Relaxed structures from a DFT study of a free-standing (110) film of 8 cation layers cut from polar orthorhombic (Pca21) HfO2; polar axis c, in-plane lattice relaxed, with areas as cut, bare

They can include metastable forms, forms that only their symmetry keeps from distorting, and reference structures, such as a clean host or a free molecule. Many lattices were held, and may come from another functional. Learned potentials proposed many of the starting structures, and made any amorphous part.

A film (16 Hf and 32 O atoms), relaxed in r2SCAN+rVV10 with the lattice free:
48
Lattice="5.0985 -0.0002 0 -0.0003 7.1966 0 0 0 27" pbc="T T F"
O 2.903 0.898 7.039
O 0.062 5.218 7.009
O 2.512 5.312 7.173
O 0.401 1.751 7.537
Hf 1.27 3.637 7.45
Hf 1.343 6.962 7.489
O 3.075 3.249 8.336
Hf 3.831 5.183 8.731
Hf 3.8 1.413 8.775
O 5.091 6.863 9.106
O 0.529 4.042 9.204
O 2.521 6.905 9.209
O 0.002 1.796 10.572
O 3.12 4.61 10.611
O 2.548 1.882 10.679
Hf 1.259 0.106 10.886
Hf 1.298 3.531 11.044
O 0.57 5.479 11.468
O 3.12 6.979 11.909
Hf 3.831 1.706 12.377
Hf 3.829 5.179 12.505
O 0.007 3.37 12.719
O 0.57 0.662 12.775
O 2.557 3.472 12.803
O 3.119 1.158 14.223
O 0.007 5.546 14.196
O 2.556 5.647 14.278
Hf 1.279 3.838 14.492
Hf 1.283 0.114 14.621
O 0.57 2.038 15.088
O 3.121 3.538 15.528
Hf 3.847 5.487 15.953
Hf 3.809 1.715 16.112
O 5.097 7.135 16.318
O 2.551 0.024 16.427
O 0.572 4.407 16.387
O 5.071 2.113 17.789
O 3.079 4.974 17.793
O 2.543 2.154 17.892
Hf 1.252 0.408 18.223
Hf 1.283 3.835 18.266
O 0.527 5.769 18.661
O 2.955 0.069 19.458
Hf 3.893 2.056 19.51
Hf 3.82 5.38 19.548
O 5.064 3.705 19.824
O 0.357 0.925 19.96
O 2.614 3.8 19.991
